Relaxed surfaces of BaK3Nb4O12 (Im-3m)

Miller indices refer to the conventional cell with roughly a = 8.1 Å. A slab's termination, or an adsorbate's site, needn't be the most stable one. Unless it was free, the lattice is the bulk crystal's, which may come from another functional.

A (211) slab (4 Ba, 12 K, 16 Nb and 48 O atoms), relaxed in r2SCAN with the first 24 atoms held:
80
Lattice="6.9695 0 0 0 11.3812 0 0 0 28.9645" pbc="T T F"
O 4.646 1.413 12.817
O 4.662 4.278 12.84
O 4.662 7.103 12.84
O 4.646 9.968 12.817
K 0 0 13.655
Nb 3.485 0 13.655
O 0 2.865 13.655
Ba 0 5.691 13.655
Nb 3.485 5.691 13.655
O 0 8.516 13.655
O 2.323 1.413 14.494
O 2.307 4.278 14.471
O 2.307 7.103 14.471
O 2.323 9.968 14.494
O 4.63 0 15.309
Nb 1.162 2.845 15.298
K 4.646 2.845 15.298
O 4.662 5.691 15.287
Nb 1.162 8.536 15.298
K 4.646 8.536 15.298
O 0.016 1.413 16.125
O 0 4.278 16.102
O 0 7.103 16.102
O 0.016 9.968 16.125
O 4.121 2.866 7.423
O 4.122 8.513 7.423
K 6.718 2.884 8.196
K 6.718 8.496 8.196
O 6.813 0 8.883
O 6.732 5.691 8.863
Nb 3.313 2.887 8.987
Nb 3.313 8.495 8.987
O 2.308 1.359 9.397
O 2.209 4.338 9.37
O 2.209 7.044 9.371
O 2.308 10.024 9.396
Nb 0.909 5.691 10.224
Nb 0.991 0 10.287
O 4.675 2.835 10.29
O 4.675 8.546 10.29
Ba 4.606 0 10.402
K 4.538 5.691 10.421
O 6.955 1.42 11.211
O 6.964 4.267 11.232
O 6.963 7.114 11.233
O 6.956 9.961 11.211
O 2.386 0 11.98
Nb 5.831 2.845 12.089
K 2.289 2.854 12.098
O 2.351 5.69 12.057
K 2.289 8.527 12.098
Nb 5.831 8.536 12.089
Ba 2.361 0 16.862
Nb 5.805 0 16.858
K 2.356 5.69 16.852
Nb 5.767 5.691 16.851
O 2.284 2.817 16.974
O 2.284 8.564 16.974
O 4.64 1.408 17.764
O 4.629 4.305 17.763
O 4.628 7.075 17.764
O 4.641 9.972 17.763
K 0.049 2.834 18.533
K 0.05 8.547 18.533
O 6.967 0 18.656
Nb 3.677 2.834 18.666
O 6.91 5.691 18.662
Nb 3.677 8.547 18.666
O 2.396 1.464 19.577
O 2.393 4.243 19.635
O 2.393 7.139 19.635
O 2.396 9.918 19.576
Nb 1.302 0 20.011
Nb 1.276 5.691 19.963
O 4.79 2.965 20.099
O 4.79 8.415 20.099
Ba 4.82 5.691 20.455
K 4.872 11.38 20.654
O 0.303 5.691 21.465
O 0.47 0 21.563

A (211) slab (4 Ba, 12 K, 16 Nb and 48 O atoms), relaxed in r2SCAN with the first 30 atoms held:
80
Lattice="6.9695 0 0 0 11.3812 0 0 0 28.1488" pbc="T T F"
O 2.339 1.413 12.024
O 2.323 4.278 12.001
O 2.323 7.103 12.001
O 2.339 9.968 12.024
Nb 1.162 0 12.84
Ba 4.646 0 12.84
O 4.646 2.826 12.84
Nb 1.162 5.691 12.84
K 4.646 5.691 12.84
O 4.646 8.556 12.84
O 6.953 1.413 13.655
O 0 4.278 13.678
O 0 7.103 13.678
O 6.953 9.968 13.655
O 2.339 0 14.471
K 2.323 2.845 14.482
Nb 5.808 2.845 14.482
O 2.307 5.691 14.494
K 2.323 8.536 14.482
Nb 5.808 8.536 14.482
O 4.646 1.413 15.287
O 4.662 4.278 15.309
O 4.662 7.103 15.309
O 4.646 9.968 15.287
K 0 0 16.125
Nb 3.485 0 16.125
O 0 2.865 16.125
Ba 0 5.691 16.125
Nb 3.485 5.691 16.125
O 0 8.516 16.125
K 4.516 2.822 7.467
K 4.516 8.559 7.467
O 4.396 0 8.069
O 4.519 5.691 8.071
Nb 0.932 2.798 8.316
Nb 0.932 8.583 8.316
O 6.827 1.33 8.463
O 6.954 4.349 8.519
O 6.954 7.032 8.519
O 6.827 10.051 8.463
Nb 5.54 0 9.432
O 2.43 2.862 9.412
O 2.43 8.519 9.412
Nb 5.624 5.691 9.505
K 2.22 0 9.603
Ba 2.292 5.691 9.563
O 4.637 1.436 10.418
O 4.632 4.269 10.403
O 4.632 7.113 10.403
O 4.637 9.945 10.418
O 0.093 5.691 11.105
O 0.042 0 11.184
Nb 3.518 2.843 11.324
Nb 3.518 8.538 11.324
K 6.937 2.836 11.359
K 6.937 8.545 11.359
O 2.397 4.284 16.808
O 2.397 7.097 16.808
O 2.436 1.402 16.857
O 2.436 9.979 16.857
O 4.722 0 17.675
O 4.699 5.691 17.7
Nb 1.302 2.851 18.029
K 4.75 2.866 17.997
Nb 1.302 8.53 18.029
K 4.75 8.515 17.997
O 0.251 4.334 18.577
O 0.251 7.047 18.577
O 0.311 1.347 18.668
O 0.311 10.034 18.668
Nb 5.771 0 19.286
O 2.509 2.799 19.323
O 2.509 8.582 19.323
Nb 5.741 5.691 19.366
Ba 2.55 0 19.847
K 2.528 5.691 20.082
O 4.94 1.307 20.187
O 4.94 10.074 20.187
O 5.063 4.358 20.318
O 5.063 7.023 20.318

A (411) slab (6 Ba, 18 K, 24 Nb and 72 O atoms), relaxed in r2SCAN with the first 44 atoms held:
120
Lattice="11.3812 0 0 -5.6906 12.0716 0 0 0 27.2073" pbc="T T F"
O 1.413 2.026 11.694
O 4.278 2.017 11.72
O 7.103 2.017 11.72
O 9.968 2.026 11.694
Nb 2.845 3.353 12.178
Nb 8.536 3.353 12.178
O -2.865 9.389 12.178
K 0 9.389 12.178
O 2.865 9.389 12.178
Ba 5.691 9.389 12.178
O -1.413 4.69 12.636
O 1.413 4.69 12.636
O 4.278 4.681 12.662
O 7.103 4.681 12.662
K 2.845 0 13.126
O 5.691 0.019 13.133
K 8.536 0 13.126
Nb 0 6.036 13.126
Nb 5.691 6.036 13.126
O 5.691 12.053 13.12
O -1.413 7.382 13.617
O 1.413 7.382 13.617
O 4.278 7.391 13.591
O 7.103 7.391 13.591
K 0 2.683 14.075
O 2.865 2.683 14.075
Ba 5.691 2.683 14.075
O 8.516 2.683 14.075
Nb -2.845 8.718 14.075
Nb 2.845 8.718 14.075
O -4.278 10.055 14.532
O 4.278 10.055 14.532
O -1.413 10.046 14.559
O 1.413 10.046 14.559
O 5.691 5.347 15.017
O 0 5.384 15.03
K 2.845 5.365 15.023
K 8.536 5.365 15.023
Nb 0 11.401 15.023
Nb 5.691 11.401 15.023
O 1.413 0.675 15.514
O 4.278 0.685 15.487
O 7.103 0.685 15.487
O 9.968 0.675 15.514
O 2.847 3.751 7.3
O 8.538 3.752 7.3
K 5.691 10.977 8.237
O -2.754 10.842 8.434
O 2.754 10.842 8.434
Ba 0 10.928 8.358
Nb 2.877 5.028 8.504
Nb 8.503 5.029 8.504
O 4.38 6.151 8.538
O 7 6.153 8.532
O -1.304 6.052 8.631
O 1.302 6.052 8.627
K 2.839 1.453 9.048
K 8.542 1.454 9.048
O 5.691 1.218 9.366
O 0 1.387 9.418
Nb 0.001 7.421 9.449
Nb 5.691 7.42 9.427
O -1.369 8.717 9.606
O 1.371 8.716 9.607
O 4.321 8.721 9.68
O 7.063 8.72 9.682
Nb -2.853 10.181 10.136
Nb 2.853 10.182 10.136
K 5.69 3.91 10.217
O 2.841 4.103 10.171
O 8.537 4.104 10.171
Ba -0.001 3.932 10.261
O -1.393 11.344 10.735
O 1.394 11.344 10.735
O -4.283 11.367 10.725
O 4.283 11.367 10.726
Nb 0 0.696 11.147
O 0.001 6.691 11.148
O 5.691 6.69 11.127
Nb 5.691 0.697 11.173
K -2.835 6.81 11.327
K 2.836 6.81 11.326
Ba 0 7.919 15.893
K 5.691 7.904 15.89
Nb 2.848 1.982 16.07
Nb 8.534 1.982 16.071
O -2.843 8.062 16.061
O 2.844 8.062 16.061
O -1.41 3.366 16.457
O 1.41 3.366 16.457
O 4.269 3.368 16.462
O 7.112 3.368 16.462
K -2.829 10.809 16.943
K 2.829 10.809 16.943
O -0.001 10.648 17.025
O 5.69 10.637 17.011
Nb 0 4.561 17.058
Nb 5.691 4.558 17.111
O -1.456 6.066 17.525
O 1.457 6.066 17.525
O 4.231 6.042 17.56
O 7.151 6.042 17.56
O 2.756 1.373 17.819
O 8.625 1.373 17.819
Nb -2.869 7.32 17.76
Nb 2.87 7.32 17.76
Ba 0 1.259 18.087
K 5.691 1.232 18.23
O -1.515 8.641 18.584
O 1.515 8.641 18.581
O 4.158 8.654 18.636
O 7.223 8.655 18.633
O 0 3.849 18.748
Nb 5.69 9.731 18.67
Nb 0 9.754 18.707
O 5.691 3.907 18.783
K 2.875 3.863 18.955
K 8.507 3.863 18.955
O 5.691 11.118 19.78
O 0.001 11.012 19.931

A (100) slab (3 Ba, 9 K, 12 Nb and 36 O atoms), relaxed in r2SCAN with the first 20 atoms held:
60
Lattice="8.0477 0 0 0 8.0477 0 0 0 25.8735" pbc="T T F"
K 0 0 11.924
K 4.024 0 11.924
O 2.026 2.026 11.924
O 6.022 2.026 11.924
K 0 4.024 11.924
Ba 4.024 4.024 11.924
O 2.026 6.022 11.924
O 6.022 6.022 11.924
O 1.998 0 13.95
O 6.05 0 13.95
O 0 1.998 13.95
Nb 2.012 2.012 13.936
O 4.024 2.026 13.922
Nb 6.036 2.012 13.936
O 2.026 4.024 13.922
O 6.022 4.024 13.922
O 0 6.05 13.95
Nb 2.012 6.036 13.936
O 4.024 6.022 13.922
Nb 6.036 6.036 13.936
K 4.024 4.024 7.803
Ba 0 0 7.889
K 4.024 0 7.855
O 1.956 1.956 7.936
O 6.092 1.956 7.936
K 0 4.024 7.855
O 1.956 6.092 7.936
O 6.092 6.092 7.936
Nb 2.012 2.012 9.795
Nb 6.036 2.012 9.795
Nb 2.012 6.036 9.795
Nb 6.036 6.036 9.795
O 1.981 0 9.886
O 6.066 0 9.886
O 0 1.981 9.886
O 4.024 2.027 9.891
O 2.027 4.024 9.891
O 6.021 4.024 9.891
O 4.024 6.021 9.891
O 0 6.066 9.886
Ba 0 0 16.013
K 4.024 0 15.989
O 2.012 2.012 16.046
O 6.036 2.012 16.046
K 0 4.024 15.989
K 4.024 4.024 15.988
O 2.012 6.036 16.046
O 6.036 6.036 16.046
Nb 2.029 2.029 17.913
Nb 6.019 2.029 17.913
Nb 2.029 6.019 17.913
Nb 6.019 6.019 17.913
O 1.998 0 18.059
O 6.049 0 18.059
O 0 1.998 18.059
O 4.024 2.012 18.101
O 2.012 4.024 18.101
O 6.036 4.024 18.101
O 0 6.049 18.059
O 4.024 6.036 18.101

A (310) slab (4 Ba, 12 K, 16 Nb and 48 O atoms), relaxed in r2SCAN with the first 36 atoms held:
80
Lattice="8.0477 0 0 -4.0239 12.7245 0 0 0 25.9972" pbc="T T F"
K 0 2.545 11.094
Ba 4.024 2.545 11.094
Nb -2.012 8.907 11.094
O 0 8.898 11.077
Nb 2.012 8.907 11.094
O 4.024 8.916 11.112
O 2.026 4.44 11.726
O 6.022 4.44 11.726
O -2.026 10.811 11.744
O 2.026 10.811 11.744
Nb 2.012 0 12.367
O 4.024 0.018 12.358
Nb 6.036 0 12.367
K 0 6.362 12.367
K 4.024 6.362 12.367
O 4.024 12.707 12.376
O 2.026 1.913 12.99
O 6.022 1.913 12.99
O -2.026 8.284 13.007
O 2.026 8.284 13.007
Nb 2.012 3.817 13.639
O 4.024 3.809 13.622
Nb 6.036 3.817 13.639
K 0 10.18 13.639
Ba 4.024 10.18 13.639
O 0 3.826 13.657
O 1.998 5.722 14.289
O 6.05 5.722 14.289
O -2.026 12.075 14.271
O 2.026 12.075 14.271
K 0 1.272 14.912
K 4.024 1.272 14.912
Nb -2.012 7.635 14.912
O 0 7.617 14.92
Nb 2.012 7.635 14.912
O 4.024 7.652 14.903
O 1.899 12.615 7.463
O 6.046 5.997 7.977
O 0.078 1.23 8.407
O 3.871 1.284 8.477
K 4.076 7.796 8.544
Nb 6.113 1.239 8.563
Ba -0.116 7.82 8.574
Nb 2.003 1.474 8.728
O 5.98 3.234 9.025
O 1.991 3.257 9.199
O -1.961 9.446 9.256
O 1.967 9.381 9.273
Nb 5.992 5.145 9.553
O 0.078 5.198 9.63
K 3.967 11.279 9.599
O 3.944 5.142 9.701
K 0.07 11.368 9.665
Nb 1.983 5.11 9.989
O 1.99 0.643 10.42
O 6.032 0.6 10.356
O 1.992 6.979 10.385
O -1.97 6.974 10.484
O 2.007 9.589 15.487
O 1.992 3.155 15.658
O 6.047 3.195 15.661
O -1.987 9.612 15.655
Nb -1.974 11.49 16.038
O 4.085 11.34 16.244
K 4.02 5.288 16.272
O -0.074 11.521 16.334
Nb 2.079 11.322 16.416
Ba 0.002 5.246 16.501
O -1.973 7.043 16.71
O 1.964 7.032 16.715
O 6.26 0.596 17.024
O 1.814 0.543 17.051
Nb 5.849 2.388 17.346
Nb 2.193 2.379 17.353
K 0.066 8.831 17.494
K 3.939 8.682 17.555
O 4.017 2.676 17.775
O 2.011 10.567 18.012
O 1.283 3.412 18.418
O 6.78 3.411 18.407
